Relaxed point defects in PbSe (Fm-3m)

Each is one defect in a periodic cell, named by the atoms that it adds and removes. Nearby atoms may have rearranged, and its site needn't be the most stable one. Unless it was free, the lattice is the bulk crystal's, which may come from another functional.

One interstitial Zn atom (Pb64Se64Zn, charge +1, atomic moments summing to 0.4 μB), relaxed in r2SCAN+rVV10:
129
Lattice="-12.2793 0 12.2793 0 12.2793 12.2793 -12.2793 12.2793 0" pbc="T T T"
Pb -3.069 3.067 0.001
Pb -9.2 9.195 0.004
Se -6.134 6.13 3.048
Se -3.069 3.06 3.068
Pb -0.002 3.068 3.068
Pb -9.205 6.14 3.105
Pb -3.065 6.12 3.066
Pb -12.285 9.219 3.064
Se -9.212 9.21 3.055
Pb -6.143 9.201 3.116
Se -12.284 12.281 3.065
Pb -9.223 12.28 3.062
Se -6.136 3.049 6.136
Pb -9.211 3.102 6.138
Pb -12.244 6.139 6.144
Pb -6.127 6.115 6.127
Se -3.048 6.129 6.134
Se -12.293 9.209 6.137
Pb -9.233 9.223 6.116
Pb -3.117 9.2 6.142
Pb -6.145 12.238 6.141
Se -15.36 12.264 6.144
Pb -12.287 12.28 6.126
Se -9.217 12.297 6.132
Pb -15.344 15.337 6.128
Pb -9.204 15.343 6.145
Se -12.27 15.355 6.143
Pb -12.284 18.418 6.149
Se -9.192 6.154 6.157
Se -6.16 9.181 6.159
Se -9.212 3.049 9.213
Pb -6.141 3.105 9.208
Se -12.301 6.13 9.215
Pb -9.223 6.115 9.221
Pb -3.106 6.14 9.203
Se -6.157 6.154 9.192
Se -15.273 9.219 9.223
Pb -12.233 9.202 9.205
Se -9.189 9.181 9.189
Pb -6.119 9.223 9.229
Se -3.056 9.209 9.212
Pb -0.006 9.198 9.201
Pb -9.208 12.237 9.204
Se -18.409 12.342 9.219
Pb -15.312 12.317 9.21
Se -12.273 12.266 9.206
Se -6.135 12.298 9.215
Pb -3.065 12.281 9.22
Pb -12.315 15.308 9.209
Se -9.223 15.273 9.22
Pb -6.15 15.344 9.198
Se -15.358 15.353 9.209
Se -12.351 18.403 9.226
Pb -9.427 18.191 9.423
Pb -18.174 9.433 9.453
Pb -6.146 6.141 12.243
Pb -9.206 9.201 12.232
Se -12.28 3.06 12.281
Se -15.36 6.144 12.268
Pb -12.283 6.12 12.284
Se -9.215 6.129 12.301
Pb -15.308 9.208 12.32
Se -12.271 9.2 12.271
Se -6.137 9.21 12.293
Se -21.484 12.264 12.269
Pb -18.419 12.318 12.316
Se -15.349 12.28 12.28
Pb -12.288 12.283 12.286
Se -9.208 12.265 12.269
Pb -6.129 12.281 12.284
Se -3.068 12.28 12.281
Pb -0.002 12.277 12.28
Pb -21.5 15.338 12.284
Pb -15.34 15.34 12.288
Se -12.279 15.341 12.278
Pb -9.211 15.307 12.311
Se -18.419 15.354 12.271
Se -6.143 15.358 12.268
Se -15.36 18.419 12.268
Pb -12.32 18.41 12.319
Pb -6.151 18.422 12.284
Pb -15.343 21.497 12.285
Se -12.267 21.477 12.267
Se -18.405 9.22 12.355
Se -9.227 18.402 12.35
Pb -12.319 9.209 15.309
Se -9.223 9.216 15.273
Pb -6.147 9.197 15.343
Pb -15.343 12.283 15.34
Se -12.282 12.281 15.346
Pb -9.213 12.315 15.31
Pb -3.069 12.276 15.347
Pb -18.419 15.308 15.314
Se -15.35 15.341 15.349
Pb -12.289 15.341 15.339
Pb -6.129 15.339 15.343
Pb -21.479 18.419 15.344
Se -18.402 18.402 15.277
Pb -15.309 18.409 15.308
Se -12.269 6.145 15.359
Se -15.358 9.2 15.357
Se -18.422 12.266 15.356
Se -6.147 12.265 15.357
Se -21.486 15.356 15.358
Se -9.209 15.353 15.355
Se -12.269 18.419 15.359
Se -15.361 21.477 15.361
Pb -9.452 9.427 18.176
Pb -18.205 18.191 18.202
Se -12.355 9.216 18.405
Se -15.359 12.264 18.421
Pb -12.318 12.315 18.416
Se -9.222 12.34 18.406
Pb -6.148 12.278 18.423
Se -18.409 15.273 18.405
Pb -15.317 15.307 18.417
Se -12.273 15.352 18.419
Se -15.278 18.402 18.401
Pb -15.345 21.474 18.427
Se -21.403 18.481 18.505
Se -18.479 21.424 18.483
Zn -19.95 20.009 19.956
Se -18.504 18.485 21.403
Se -21.424 21.424 21.426
Se -12.272 12.265 21.482
Pb -9.206 12.279 21.48
Pb -12.285 15.34 21.499
Se -15.36 15.357 21.485
Pb -15.344 18.421 21.477

One interstitial Mg atom (MgPb64Se64, charge +2), relaxed in r2SCAN+rVV10:
129
Lattice="-12.2793 0 12.2793 0 12.2793 12.2793 -12.2793 12.2793 0" pbc="T T T"
Pb 0 0 -0.002
Pb -3.069 3.071 0.001
Pb -6.148 6.144 0.007
Pb -9.205 9.204 0.002
Pb -3.071 0 3.07
Pb -6.129 3.065 3.068
Se -3.07 3.069 3.07
Pb -0.001 3.071 3.069
Pb -9.203 6.143 3.111
Se -6.133 6.136 3.06
Pb -3.066 6.126 3.066
Pb -12.286 9.222 3.063
Se -9.212 9.213 3.057
Pb -6.142 9.204 3.121
Se -12.28 12.28 3.069
Pb -9.224 12.284 3.063
Pb -6.145 0.005 6.144
Pb -9.209 3.113 6.14
Se -6.14 3.063 6.138
Pb -3.069 3.064 6.129
Pb -12.238 6.142 6.146
Pb -6.127 6.12 6.128
Se -3.06 6.137 6.133
Pb -0.008 6.143 6.147
Pb -15.347 9.204 6.144
Se -12.292 9.212 6.137
Pb -9.236 9.229 6.113
Pb -3.122 9.205 6.141
Pb -6.144 12.231 6.143
Se -15.361 12.266 6.143
Pb -12.286 12.284 6.125
Se -9.212 12.289 6.136
Pb -9.208 15.342 6.141
Se -12.27 15.363 6.142
Se -9.193 6.158 6.155
Se -6.166 9.19 6.164
Pb -9.205 0.006 9.204
Pb -12.281 3.065 9.22
Se -9.21 3.063 9.209
Pb -6.141 3.112 9.208
Pb -15.342 6.144 9.201
Se -12.289 6.137 9.216
Pb -9.221 6.121 9.221
Pb -3.11 6.143 9.203
Se -6.155 6.156 9.195
Se -15.279 9.23 9.229
Pb -12.228 9.205 9.207
Se -9.184 9.19 9.183
Pb -6.115 9.227 9.233
Se -3.058 9.213 9.211
Pb -0.003 9.204 9.204
Pb -9.206 12.233 9.205
Se -18.4 12.338 9.229
Pb -15.301 12.328 9.211
Se -12.267 12.267 9.203
Se -6.138 12.288 9.212
Pb -3.065 12.283 9.222
Pb -12.323 15.301 9.21
Se -9.226 15.286 9.225
Pb -6.142 15.341 9.207
Se -15.359 15.362 9.206
Se -12.342 18.4 9.234
Pb -9.449 18.172 9.449
Pb -18.165 9.451 9.463
Pb -6.146 6.144 12.239
Pb -9.207 9.205 12.227
Se -12.279 3.069 12.279
Pb -9.22 3.065 12.28
Se -15.366 6.143 12.262
Pb -12.284 6.126 12.283
Se -9.217 6.137 12.288
Se -18.399 9.231 12.349
Pb -15.301 9.209 12.327
Se -12.267 9.205 12.266
Se -6.137 9.213 12.29
Pb -3.063 9.221 12.285
Se -21.485 12.266 12.267
Pb -18.417 12.328 12.327
Se -15.347 12.281 12.281
Pb -12.285 12.285 12.284
Se -9.205 12.267 12.267
Pb -6.127 12.284 12.283
Se -3.069 12.279 12.28
Pb -15.342 15.344 12.286
Se -12.28 15.347 12.28
Pb -9.21 15.301 12.322
Se -18.422 15.362 12.269
Se -6.142 15.364 12.268
Se -15.365 18.425 12.263
Pb -12.327 18.416 12.327
Se -9.235 18.4 12.342
Se -12.264 21.485 12.264
Pb -9.202 6.144 15.341
Pb -12.328 9.21 15.301
Se -9.23 9.229 15.278
Pb -6.145 9.204 15.345
Pb -15.345 12.285 15.343
Se -12.281 12.281 15.347
Pb -9.212 12.328 15.3
Pb -18.419 15.3 15.304
Se -15.349 15.347 15.348
Pb -12.286 15.344 15.342
Se -18.394 18.399 15.286
Pb -15.301 18.416 15.301
Se -12.263 6.143 15.365
Se -15.362 9.204 15.361
Se -18.425 12.266 15.361
Se -6.144 12.265 15.361
Se -21.487 15.364 15.359
Se -9.206 15.362 15.358
Se -12.263 18.425 15.365
Se -15.364 21.485 15.363
Pb -9.464 9.451 18.164
Pb -18.178 18.17 18.179
Se -12.35 9.229 18.399
Se -15.361 12.267 18.424
Pb -12.328 12.327 18.416
Se -9.228 12.339 18.4
Se -18.403 15.285 18.401
Pb -15.306 15.3 18.418
Se -12.27 15.361 18.422
Se -15.286 18.4 18.394
Se -21.443 18.46 18.464
Se -18.457 21.454 18.457
Mg -19.953 19.972 19.951
Se -18.465 18.46 21.442
Se -21.449 21.453 21.449
Se -12.268 12.266 21.484
Se -15.359 15.364 21.486

One interstitial C atom (CPb27Se27, charge +4), relaxed in r2SCAN+rVV10:
55
Lattice="9.2094 0 -9.2094 0 9.2094 -9.2094 9.2094 9.2094 0" pbc="T T T"
Pb 12.246 9.223 -15.386
Se 9.194 9.196 -15.329
Se 12.626 12.682 -15.001
Se 15.003 14.97 -14.991
C 13.816 13.832 -13.809
Se 15.007 12.684 -12.621
Se 12.635 14.973 -12.617
Se 9.321 6.104 -12.297
Pb 12.276 6.141 -12.274
Se 12.318 9.073 -12.303
Pb 9.211 9.206 -12.294
Pb 15.36 9.231 -12.275
Se 6.146 9.377 -12.271
Se 9.115 12.285 -12.286
Pb 6.174 12.293 -12.241
Pb 6.408 6.443 -12.013
Pb 12.035 12.012 -12.035
Se 12.303 6.107 -9.31
Se 6.134 12.284 -9.3
Pb 6.152 3.045 -9.172
Se 9.207 3.059 -9.213
Pb 9.21 6.13 -9.209
Pb 3.04 6.153 -9.18
Se 3.093 9.196 -9.228
Pb 6.126 9.209 -9.209
Se 9.214 9.181 -9.207
Pb 12.263 9.195 -9.228
Se 15.345 9.2 -9.191
Pb 9.205 12.253 -9.208
Se 9.212 15.302 -9.212
Se 6.121 6.107 -9.102
Se 12.288 12.283 -9.111
Pb 12.018 6.439 -6.398
Pb 6.388 12.013 -6.382
Se 6.235 2.936 -6.231
Pb 9.178 3.04 -6.158
Pb 0.029 6.153 -6.174
Se 2.958 6.288 -6.248
Pb 9.189 9.198 -6.156
Pb 15.334 9.21 -6.153
Pb 12.241 12.29 -6.174
Pb 6.144 6.147 -6.147
Se 9.103 6.105 -6.116
Se 6.115 9.076 -6.104
Se 12.283 9.382 -6.136
Se 9.307 12.281 -6.134
Pb 0.04 3.038 -3.059
Se 9.232 9.196 -3.077
Pb 12.269 9.208 -3.086
Se 2.978 2.933 -2.974
Pb 9.189 6.157 -3.047
Se 6.258 6.292 -2.958
Pb 3.053 3.037 -0.033
Pb 6.169 6.157 -0.03
Pb 9.2 9.188 -0.012

One interstitial C atom (CPb27Se27), relaxed in r2SCAN+rVV10:
55
Lattice="9.2094 0 -9.2094 0 9.2094 -9.2094 9.2094 9.2094 0" pbc="T T T"
C 12.829 11.62 -15.98
Pb 18.32 15.329 -15.392
Pb 15.365 18.386 -15.368
Se 9.332 9.303 -15.331
Se 15.307 15.352 -15.33
Se 11.887 12.769 -14.884
Pb 12.237 6.153 -12.302
Se 6.179 9.21 -12.268
Pb 9.192 9.235 -12.33
Se 12.327 9.289 -12.338
Pb 18.374 12.291 -12.308
Pb 15.275 15.307 -12.335
Se 9.249 6.182 -12.244
Se 9.208 12.317 -12.205
Se 15.33 12.265 -12.237
Se 12.295 15.413 -12.213
Pb 12.28 12.281 -12.003
Pb 9.179 6.09 -9.251
Se 3.151 9.111 -9.268
Pb 6.157 9.135 -9.271
Pb 12.256 9.16 -9.291
Se 6.192 6.101 -9.183
Se 9.278 9.2 -9.192
Se 15.402 9.172 -9.185
Se 6.233 12.232 -9.22
Pb 15.33 12.227 -9.23
Pb 9.168 12.252 -9.228
Se 9.257 15.349 -9.163
Pb 12.235 15.304 -9.245
Se 9.287 3.056 -9.14
Se 12.33 6.087 -9.114
Pb 3.099 12.093 -9.117
Se 12.353 12.25 -9.055
Pb 3.089 9.333 -6.272
Pb 5.972 12.104 -6.251
Pb 8.988 3.09 -6.183
Pb 6.08 6.099 -6.179
Pb 12.235 6.436 -6.212
Pb 9.161 9.235 -6.181
Se 12.38 9.371 -6.173
Se 6.028 3.083 -6.101
Se 9.22 6.242 -6.101
Se 3.087 6.258 -6.089
Se 6.248 9.141 -6.121
Se 9.201 12.329 -6.074
Pb 2.955 3.188 -6.034
Pb 6.098 3.061 -3.095
Pb 9.164 6.124 -3.122
Pb 6.135 9.192 -3.107
Pb 12.253 9.224 -3.08
Se 3.052 3.1 -3.041
Se 6.165 6.15 -3.033
Se 9.248 9.246 -3.04
Pb 6.109 6.077 -0.052
Pb 9.18 9.186 -0.054

One interstitial C atom (CPb27Se27, charge -2), relaxed in r2SCAN+rVV10:
55
Lattice="9.2094 0 -9.2094 0 9.2094 -9.2094 9.2094 9.2094 0" pbc="T T T"
Pb 12.382 12.39 -18.263
C 12.883 12.875 -16.035
Pb 15.117 12.399 -15.538
Pb 12.307 15.06 -15.511
Se 15.446 15.45 -15.381
Se 9.199 9.111 -15.257
Se 11.806 11.794 -14.883
Pb 15.251 9.244 -12.375
Pb 15.284 15.346 -12.377
Se 6.154 9.222 -12.265
Pb 9.165 9.205 -12.312
Se 15.316 12.313 -12.291
Se 9.211 6.139 -12.201
Se 12.279 9.176 -12.161
Se 9.178 12.265 -12.158
Se 12.311 15.347 -12.224
Pb 12.247 12.28 -12.052
Se 12.414 6.284 -9.256
Pb 6.122 9.245 -9.269
Pb 15.363 12.308 -9.27
Se 6.305 12.361 -9.31
Pb 9.226 0.041 -9.202
Pb 9.211 6.126 -9.224
Se 6.244 6.211 -9.236
Pb 12.266 9.245 -9.188
Se 15.456 9.262 -9.218
Pb 9.238 12.284 -9.18
Pb 12.287 15.347 -9.239
Se 9.311 15.398 -9.16
Se 9.314 3.107 -9.081
Se 3.156 9.245 -9.13
Se 9.282 9.213 -9.126
Se 12.39 12.332 -9.066
Se 6 3.081 -6.152
Pb 6.101 6.129 -6.224
Pb 3.065 8.969 -6.216
Pb 15.253 9.23 -6.209
Pb 9.19 15.284 -6.174
Pb 8.966 3.045 -6.143
Se 3.119 6.025 -6.098
Se 9.203 6.082 -6.078
Se 6.139 9.202 -6.136
Pb 9.167 9.18 -6.147
Pb 12.186 12.171 -6.064
Se 12.294 9.167 -6.048
Se 9.196 12.222 -6.04
Se 3.045 3.058 -3.066
Pb 6.029 3.077 -3.149
Pb 3.007 6.077 -3.121
Pb 9.169 6.102 -3.123
Se 6.168 6.181 -3.089
Pb 12.209 9.193 -3.125
Pb 9.162 12.254 -3.11
Se 9.211 9.195 -2.986
Pb 6.165 6.199 -0.105

One interstitial C atom (CPb27Se27, charge -1, atomic moments summing to 0.6 μB), loosely relaxed in r2SCAN+rVV10:
55
Lattice="9.2094 0 -9.2094 0 9.2094 -9.2094 9.2094 9.2094 0" pbc="T T T"
Pb 12.34 12.421 -18.299
C 12.859 12.898 -16.001
Pb 15.163 12.42 -15.492
Pb 12.306 15.149 -15.501
Se 15.453 15.429 -15.353
Se 9.186 9.118 -15.275
Se 11.833 11.8 -14.88
Pb 15.256 9.241 -12.367
Se 6.161 9.226 -12.256
Pb 9.166 9.206 -12.319
Se 15.334 12.317 -12.271
Se 12.319 15.324 -12.27
Pb 15.304 15.355 -12.349
Se 9.229 6.127 -12.223
Se 12.29 9.174 -12.161
Se 9.189 12.263 -12.174
Pb 12.262 12.269 -12.047
Se 12.383 6.26 -9.252
Pb 6.121 9.249 -9.269
Pb 15.356 12.317 -9.263
Se 6.274 12.352 -9.267
Pb 12.277 15.361 -9.269
Pb 9.206 0.033 -9.224
Pb 9.191 6.138 -9.241
Se 6.222 6.202 -9.21
Pb 12.25 9.234 -9.215
Se 15.433 9.267 -9.199
Pb 9.198 12.28 -9.202
Se 9.305 15.384 -9.171
Se 9.303 3.108 -9.104
Se 9.275 9.222 -9.14
Se 3.151 9.266 -9.117
Se 12.373 12.322 -9.071
Pb 8.979 3.042 -6.153
Pb 6.122 6.146 -6.203
Pb 3.039 8.937 -6.218
Pb 9.141 9.186 -6.166
Pb 15.26 9.232 -6.203
Pb 9.176 15.294 -6.177
Se 6.009 3.07 -6.139
Se 3.146 5.993 -6.125
Se 9.281 6.07 -6.1
Se 12.278 9.123 -6.056
Se 6.116 9.213 -6.124
Pb 12.186 12.148 -6.056
Se 9.21 12.235 -6.055
Se 3.051 3.069 -3.054
Pb 6.054 3.071 -3.12
Pb 3.017 6.095 -3.109
Pb 9.18 6.102 -3.125
Se 6.177 6.17 -3.077
Pb 12.215 9.186 -3.118
Pb 9.171 12.25 -3.108
Se 9.224 9.19 -3.002
Pb 6.163 6.189 -0.094

One interstitial C atom (CPb27Se27, charge +3, atomic moments summing to 0.5 μB), loosely relaxed in r2SCAN+rVV10:
55
Lattice="9.2094 0 -9.2094 0 9.2094 -9.2094 9.2094 9.2094 0" pbc="T T T"
Pb 15.363 15.375 -18.37
Pb 12.235 9.218 -15.394
Pb 18.366 15.367 -15.368
Pb 15.337 18.378 -15.362
Se 9.184 9.203 -15.331
Se 12.626 12.678 -15.001
Se 15.025 14.991 -15.022
C 13.819 13.839 -13.81
Se 15.009 12.676 -12.62
Se 12.609 14.992 -12.601
Se 9.332 6.109 -12.284
Se 12.325 9.07 -12.312
Pb 9.215 9.202 -12.287
Pb 15.365 9.239 -12.265
Se 6.162 9.378 -12.258
Se 9.125 12.278 -12.289
Pb 9.264 15.374 -12.266
Pb 12.267 18.376 -12.29
Pb 6.175 12.324 -12.242
Pb 6.413 6.429 -12.01
Pb 12.049 12.014 -12.046
Se 12.286 6.103 -9.319
Se 6.13 12.28 -9.294
Pb 12.262 15.368 -9.256
Pb 6.16 3.041 -9.16
Se 9.207 3.042 -9.213
Pb 9.208 6.134 -9.212
Se 3.088 9.203 -9.234
Pb 6.13 9.205 -9.206
Se 9.217 9.202 -9.203
Pb 12.267 9.196 -9.238
Se 15.34 9.211 -9.174
Pb 9.21 12.272 -9.209
Se 9.213 15.315 -9.207
Se 6.135 6.112 -9.092
Se 12.284 12.273 -9.12
Pb 12.014 6.423 -6.404
Pb 6.375 12.016 -6.368
Se 2.937 6.288 -6.269
Se 6.221 2.932 -6.218
Pb 9.163 3.034 -6.163
Pb 9.181 9.195 -6.155
Se 12.265 9.371 -6.154
Pb 12.246 12.307 -6.174
Pb 6.107 6.133 -6.098
Se 9.099 6.102 -6.135
Se 6.106 9.073 -6.095
Se 9.3 12.272 -6.137
Pb 0.049 3.04 -3.051
Pb 3.114 6.131 -3.102
Se 9.246 9.211 -3.082
Se 2.992 2.93 -2.99
Se 6.282 6.309 -2.932
Pb 3.047 3.033 -0.047
Pb 9.197 9.18 -0.015

One interstitial C atom (CPb64Se64, charge +2), relaxed in r2SCAN+rVV10:
129
Lattice="-12.2793 0 12.2793 0 12.2793 12.2793 -12.2793 12.2793 0" pbc="T T T"
Pb -0.336 3.043 3.025
Se -3.201 3.062 3.081
Se -6.173 6.12 3.085
Pb -9.23 6.183 3.095
Pb -12.291 9.225 3.066
Se -9.21 9.219 3.071
Pb -6.134 9.177 3.078
Se -12.226 12.348 3.053
Se -6.178 3.065 6.133
Se -3.083 6.134 6.141
Se -12.275 9.222 6.132
Se -6.147 9.202 6.141
Pb -18.399 12.267 6.148
Se -15.343 12.278 6.132
Pb -12.263 12.302 6.123
Se -9.197 12.349 6.085
Se -12.299 15.356 6.149
Pb -12.281 18.414 6.142
Pb -9.238 3.092 6.197
Pb -6.14 6.137 6.168
Pb -12.301 6.16 6.159
Se -9.226 6.171 6.17
Pb -15.342 9.201 6.15
Pb -9.206 9.228 6.154
Pb -3.063 9.198 6.152
Pb -6.118 12.253 6.155
Pb -15.362 15.346 6.183
Pb -9.163 15.321 6.474
Se -12.284 6.129 9.223
Pb -9.217 6.145 9.236
Se -6.153 6.124 9.219
Pb -3.077 6.137 9.214
Se -15.357 9.197 9.211
Pb -12.295 9.2 9.201
Se -9.216 9.205 9.218
Pb -6.135 9.191 9.219
Se -3.077 9.199 9.21
Pb -0.016 9.198 9.204
Pb -9.215 12.236 9.231
Se -18.422 12.267 9.208
Pb -15.342 12.251 9.201
Se -12.278 12.276 9.198
Se -6.15 12.273 9.213
Pb -3.067 12.252 9.21
Pb -18.408 15.333 9.189
Se -15.36 15.337 9.214
Pb -12.327 15.345 9.218
Pb -6.112 15.337 9.236
Se -12.288 18.414 9.218
Se -9.209 3.06 9.262
Se -9.232 15.349 9.339
Se -21.488 12.238 12.245
Pb -3.086 15.332 12.248
Se -12.238 3.056 12.334
Se -15.363 6.114 12.284
Pb -12.285 6.131 12.294
Se -9.216 6.07 12.349
Se -18.427 9.192 12.286
Pb -15.349 9.185 12.269
Se -12.278 9.201 12.281
Pb -9.217 9.222 12.257
Se -6.152 9.19 12.289
Pb -18.392 12.237 12.259
Pb -6.125 12.243 12.274
Se -15.349 12.262 12.278
Pb -12.283 12.267 12.261
Se -9.207 12.268 12.279
Se -3.074 12.271 12.284
Pb -21.417 15.263 12.277
Se -18.4 15.325 12.252
Pb -15.324 15.33 12.264
Se -12.278 15.346 12.305
Se -6.144 15.331 12.279
Pb -18.419 18.4 12.285
Se -15.361 18.401 12.288
Pb -12.301 18.413 12.281
Se -9.227 18.4 12.309
Pb -6.141 18.414 12.28
Pb -15.355 21.469 12.271
Se -12.281 21.478 12.284
Pb -9.214 21.46 12.276
Pb -12.283 24.533 12.265
Pb -9.206 15.353 12.358
C -20.913 14.758 14.774
Pb -9.196 6.473 15.339
Se -15.359 9.203 15.35
Pb -12.323 9.217 15.346
Se -18.38 12.233 15.345
Pb -21.394 12.26 15.272
Pb -15.321 12.252 15.35
Se -12.274 12.304 15.343
Se -6.14 12.267 15.343
Pb -18.409 15.259 15.288
Se -15.401 15.335 15.341
Se -15.357 21.481 15.35
Pb -15.367 6.173 15.355
Se -12.307 6.15 15.355
Se -9.216 9.341 15.356
Pb -9.227 12.349 15.37
Pb -12.33 15.361 15.372
Se -9.273 15.391 15.409
Pb -6.22 15.361 15.353
Se -18.496 18.346 15.352
Pb -15.367 18.423 15.355
Se -12.316 18.444 15.361
Pb -18.394 21.506 15.359
Pb -15.362 24.512 15.354
Se -21.929 15.784 15.791
Se -12.28 9.215 18.416
Se -15.343 12.281 18.416
Pb -12.283 12.269 18.427
Se -9.206 12.312 18.414
Se -18.479 15.335 18.372
Pb -15.36 15.344 18.433
Se -12.309 15.356 18.44
Se -21.5 18.437 18.441
Pb -18.433 18.413 18.427
Se -15.368 18.407 18.417
Se -18.425 21.48 18.415
Pb -21.488 21.503 18.466
Se -12.279 12.281 21.48
Se -15.363 15.336 21.495
Pb -12.297 15.344 21.503
Se -18.431 18.398 21.498
Pb -15.356 18.415 21.492
Pb -21.499 18.458 21.511
Se -21.495 21.487 21.497
Pb -18.414 21.469 21.491
Pb -21.487 24.535 21.472

One interstitial C atom (CPb64Se64, charge +1, atomic moments summing to 0.6 μB), relaxed in r2SCAN+rVV10:
129
Lattice="-12.2793 0 12.2793 0 12.2793 12.2793 -12.2793 12.2793 0" pbc="T T T"
Pb -0.301 3.059 3.039
Se -3.218 3.08 3.072
Se -6.189 6.142 3.075
Pb -9.239 6.177 3.098
Pb -3.096 6.172 3.074
Pb -12.291 9.238 3.066
Se -9.211 9.224 3.064
Pb -6.14 9.186 3.072
Se -12.217 12.341 3.052
Se -6.19 3.075 6.133
Se -3.095 6.15 6.144
Pb -0.012 6.146 6.142
Pb -15.349 9.212 6.144
Se -12.281 9.233 6.13
Pb -9.212 9.243 6.146
Se -6.149 9.211 6.138
Pb -3.07 9.213 6.146
Pb -18.407 12.279 6.138
Se -15.347 12.286 6.128
Pb -12.264 12.313 6.119
Pb -6.127 12.271 6.147
Se -9.202 12.352 6.067
Pb -9.236 3.105 6.188
Pb -3.095 3.077 6.166
Pb -6.153 6.146 6.157
Pb -12.307 6.163 6.157
Se -9.235 6.183 6.177
Se -12.328 15.368 6.162
Pb -9.178 15.342 6.434
Pb -12.285 3.074 9.219
Se -9.214 3.067 9.23
Pb -6.148 3.064 9.192
Se -12.286 6.141 9.224
Pb -9.217 6.14 9.242
Se -6.156 6.138 9.213
Pb -3.079 6.142 9.213
Se -15.352 9.209 9.208
Pb -12.29 9.208 9.201
Se -9.212 9.216 9.21
Pb -6.135 9.203 9.213
Se -3.074 9.211 9.208
Pb -0.013 9.21 9.202
Se -18.419 12.276 9.2
Pb -15.343 12.271 9.199
Se -12.275 12.284 9.197
Pb -9.21 12.257 9.223
Se -6.146 12.281 9.206
Pb -3.066 12.273 9.205
Se -15.361 15.348 9.21
Pb -6.126 15.347 9.231
Pb -12.32 15.354 9.219
Se -12.294 18.425 9.222
Se -9.223 15.36 9.34
Se -21.486 12.235 12.223
Se -18.384 15.335 12.237
Se -12.249 3.063 12.324
Se -15.361 6.132 12.28
Pb -12.279 6.131 12.301
Se -9.218 6.101 12.349
Se -18.423 9.204 12.278
Pb -15.348 9.197 12.269
Se -12.278 9.209 12.277
Pb -9.212 9.217 12.255
Se -6.146 9.205 12.281
Pb -3.073 9.203 12.271
Pb -18.384 12.249 12.254
Se -15.344 12.274 12.272
Pb -12.273 12.276 12.265
Se -9.203 12.279 12.264
Pb -6.126 12.266 12.274
Se -3.071 12.28 12.279
Pb -0.002 12.269 12.267
Pb -21.425 15.239 12.328
Pb -15.334 15.343 12.283
Se -6.144 15.343 12.28
Pb -3.09 15.346 12.261
Se -12.274 15.355 12.299
Pb -18.425 18.41 12.286
Se -15.364 18.417 12.286
Pb -12.3 18.421 12.286
Se -9.229 18.415 12.312
Pb -6.145 18.413 12.281
Se -12.282 21.484 12.28
Pb -9.211 21.462 12.273
Pb -9.22 15.355 12.355
C -20.933 14.694 14.759
Pb -9.198 6.466 15.343
Se -15.36 9.217 15.347
Pb -12.322 9.231 15.344
Se -18.369 12.238 15.337
Pb -21.399 12.285 15.257
Pb -15.323 12.281 15.345
Se -12.268 12.307 15.34
Se -6.134 12.286 15.339
Pb -18.488 15.249 15.279
Se -15.381 15.344 15.343
Se -18.498 18.397 15.345
Se -15.358 21.495 15.347
Se -12.327 6.169 15.36
Se -9.215 9.351 15.353
Pb -9.225 12.368 15.36
Pb -12.34 15.375 15.357
Se -9.271 15.4 15.399
Pb -6.221 15.363 15.362
Pb -15.378 18.417 15.353
Se -12.329 18.454 15.363
Pb -18.398 21.505 15.351
Pb -15.364 24.543 15.351
Se -21.924 15.802 15.779
Se -12.285 9.229 18.413
Se -15.347 12.291 18.412
Pb -12.285 12.29 18.419
Se -9.214 12.315 18.401
Se -18.483 15.343 18.394
Pb -15.367 15.356 18.413
Se -12.322 15.368 18.436
Pb -18.445 18.414 18.415
Se -15.377 18.422 18.415
Se -18.426 21.49 18.414
Se -21.51 18.457 18.451
Pb -21.491 21.515 18.458
Se -12.28 12.287 21.477
Pb -9.204 12.276 21.463
Se -15.36 15.347 21.489
Se -18.431 18.413 21.488
Pb -15.358 18.418 21.49
Pb -21.5 18.454 21.51
Se -21.492 21.495 21.491
Pb -18.412 21.479 21.486

One interstitial N atom (NPb27Se27, charge -3), relaxed in r2SCAN+rVV10:
55
Lattice="9.2094 0 -9.2094 0 9.2094 -9.2094 9.2094 9.2094 0" pbc="T T T"
Se 12.058 12.077 -15.572
Se 15.571 15.576 -15.579
Se 9.222 9.201 -15.353
Pb 15.138 12.545 -15.126
Pb 12.508 15.105 -15.116
N 13.815 13.806 -13.804
Pb 12.492 12.545 -12.482
Pb 15.132 15.097 -12.491
Se 9.219 6.133 -12.279
Se 6.119 9.209 -12.3
Pb 9.203 9.203 -12.291
Se 12.263 9.226 -12.269
Se 9.171 12.254 -12.28
Pb 12.247 6.184 -12.247
Pb 6.174 12.242 -12.247
Se 15.576 12.07 -12.054
Se 12.044 15.58 -12.055
Se 6.142 12.253 -9.251
Se 9.209 3.045 -9.211
Se 6.141 6.132 -9.199
Pb 9.211 6.129 -9.209
Se 12.266 6.137 -9.225
Se 3.071 9.201 -9.2
Pb 6.132 9.203 -9.218
Se 9.208 9.19 -9.215
Pb 12.287 9.206 -9.204
Se 15.346 9.197 -9.223
Pb 9.212 12.271 -9.206
Se 12.279 12.259 -9.167
Se 9.207 15.328 -9.214
Pb 9.209 18.407 -9.212
Pb 6.141 3.069 -9.147
Pb 3.08 6.133 -9.135
Se 9.194 6.137 -6.152
Pb 6.174 6.182 -6.17
Se 6.156 9.222 -6.159
Pb 12.25 12.244 -6.171
Pb 6.128 0.073 -6.131
Se 6.131 3.095 -6.132
Pb 9.153 3.074 -6.138
Pb 0.075 6.13 -6.131
Se 3.09 6.132 -6.123
Pb 3.09 9.161 -6.124
Pb 9.217 9.207 -6.133
Se 12.298 9.22 -6.124
Se 9.254 12.257 -6.146
Pb 3.082 0.074 -3.08
Pb 0.062 3.072 -3.072
Se 3.081 3.097 -3.081
Se 6.111 6.131 -3.099
Pb 9.132 6.13 -3.078
Pb 6.121 9.154 -3.089
Se 9.197 9.197 -3.076
Pb 3.074 3.071 -0.057
Pb 6.131 6.129 -0.076
